Relaxed structures: C2/m TaSb2(001) on R-3 CaPtF6(01-12)

3 cells of TaSb2(001) on 2 of CaPtF6(01-12), with [1-30] along [20-2-1]; the film is strained by +4.9% and −1.1% in the plane and −1.6% along its normal. The learned potential PET-MAD placed the film on the substrate, for up to three pairs of terminations. DFT then relaxed up to 6 Å on each side of the interface, with the rest of the substrate held and the rest of the film rigid, and the same atoms of each slab alone.

The interface (10 Ca, 60 F, 10 Pt, 24 Sb and 12 Ta atoms), relaxed in r2SCAN+rVV10:
116
Lattice="5.0675 5.7775 0 -5.0675 5.7775 0 0 0 46.08" pbc="T T F"
F -1.604 5.995 6.877
F 3.464 5.995 6.877
F -3.183 3.914 7.894
F 1.884 3.914 7.894
F -4.002 6.587 7.946
F 1.065 6.587 7.946
Pt -2.443 5.602 8.541
Pt 2.625 5.602 8.541
Ca 0.141 2.684 8.669
Ca 0.141 8.461 8.669
F -0.885 4.605 9.123
F -0.885 10.383 9.123
F -1.72 7.287 9.184
F 3.348 7.287 9.184
F -3.285 5.184 10.28
F 1.782 5.184 10.28
F 0.885 2.327 10.703
F 0.885 8.105 10.703
F -1.546 2.965 11.736
F -1.547 8.743 11.736
F -0.709 6.08 11.775
F 4.359 6.08 11.775
Pt 0 1.999 12.402
Ca -2.534 4.888 12.402
Ca 2.534 4.888 12.402
Pt 0 7.776 12.402
F 0.708 3.704 13.02
F 0.708 9.482 13.02
F -3.504 6.822 13.061
F 1.564 6.822 13.061
F -0.856 1.666 14.119
F -0.856 7.443 14.119
F -1.678 4.555 14.469
F 3.389 4.555 14.469
F -4.098 5.176 15.527
F 0.97 5.176 15.527
F 1.825 2.516 15.567
F 1.825 8.294 15.567
Ca 0 1.333 16.186
Pt -2.534 4.221 16.186
Pt 2.534 4.221 16.186
Ca 0 7.11 16.186
F -0.97 3.267 16.845
F -1.825 5.927 16.805
F 3.242 5.926 16.805
F -0.97 9.044 16.845
F -3.389 3.888 17.903
F 1.678 3.888 17.903
F 0.856 1 18.253
F 0.856 6.777 18.253
F -1.564 7.398 19.311
F 3.504 7.398 19.311
F -0.708 4.739 19.352
F -0.708 10.516 19.352
Ca -2.53 3.562 19.93
Pt -0.021 0.651 19.957
Pt 0.001 6.439 19.977
Ca 2.546 3.547 20.062
F -3.519 5.462 20.54
F 1.561 5.486 20.602
F 0.652 2.341 20.74
F 0.788 8.084 20.744
F 4.121 6.171 21.649
F -0.839 6.183 21.703
F -1.552 8.934 21.943
F -1.71 3.698 22.043
Ca -0.075 1.949 23.071
F 1.158 3.781 23.148
F -3.656 5.929 23.13
Ca -0.21 7.828 23.16
Pt -2.926 4.125 23.549
F 1.404 6.33 23.467
F -2.075 2.444 24.148
Pt 2.405 4.844 24.218
F -0.826 6.621 25.022
F -1.483 9.124 25.011
F 0.825 10.086 25.062
F 0.463 2.215 25.242
F 3.783 5.839 25.353
F -1.11 4.207 25.766
Ta -0.466 10.104 26.704
Ta -0.498 5.908 26.803
Ta -0.512 2.44 26.906
Sb 1.605 8.012 27.262
Sb 1.708 4.271 27.449
Sb -3.411 6.128 27.418
Sb -1.203 8.057 28.771
Sb 3.849 6.158 28.894
Sb -1.219 4.229 29.056
Ta 0.941 2.272 29.438
Ta 0.914 9.98 29.414
Ta 0.909 6.179 29.465
Sb 1.798 4.232 31.403
Sb -3.269 6.158 31.403
Sb 1.798 8.084 31.403
Sb -0.547 2.257 31.949
Sb -0.547 6.109 31.949
Sb -0.547 9.96 31.949
Ta 0.333 4.19 33.88
Ta -4.735 6.116 33.88
Ta 0.333 8.042 33.88
Sb -2.56 4.233 34.432
Sb 2.508 6.159 34.432
Sb -2.56 8.085 34.432
Sb -0.362 2.281 36.042
Sb -0.362 6.133 36.042
Sb -0.362 9.985 36.042
Ta 1.806 4.22 36.53
Ta -3.261 6.146 36.53
Ta 1.806 8.072 36.53
Sb -2.301 4.216 38.536
Sb 2.766 6.142 38.536
Sb -2.301 8.068 38.536
Sb 0.687 4.215 39.208
Sb -4.38 6.141 39.208
Sb 0.687 8.067 39.208

The strained slab of C2/m TaSb2(001) alone (24 Sb and 12 Ta atoms), relaxed in r2SCAN+rVV10:
36
Lattice="5.0675 5.7775 0 -5.0675 5.7775 0 0 0 25.6" pbc="T T F"
Sb 1.676 4.203 6.715
Sb -3.392 6.129 6.715
Sb 1.676 8.055 6.715
Ta -0.397 2.277 6.767
Ta -0.397 6.128 6.767
Ta -0.397 9.98 6.767
Sb -1.29 4.201 8.604
Sb 3.777 6.127 8.604
Sb -1.29 8.053 8.604
Ta 0.876 2.278 9.099
Ta 0.876 6.129 9.099
Ta 0.876 9.981 9.099
Sb 1.768 4.217 11.073
Sb -3.3 6.142 11.073
Sb 1.768 8.068 11.073
Sb -0.578 2.242 11.619
Sb -0.578 6.094 11.619
Sb -0.578 9.945 11.619
Ta 0.302 4.175 13.55
Ta -4.765 6.101 13.55
Ta 0.302 8.026 13.55
Sb -2.59 4.218 14.103
Sb 2.477 6.143 14.103
Sb -2.59 8.069 14.103
Sb -0.392 2.266 15.713
Sb -0.392 6.118 15.713
Sb -0.392 9.969 15.713
Ta 1.776 4.205 16.2
Ta -3.292 6.131 16.2
Ta 1.776 8.056 16.2
Sb -2.332 4.201 18.206
Sb 2.736 6.127 18.206
Sb -2.332 8.053 18.206
Sb 0.657 4.2 18.878
Sb -4.41 6.126 18.878
Sb 0.657 8.052 18.878
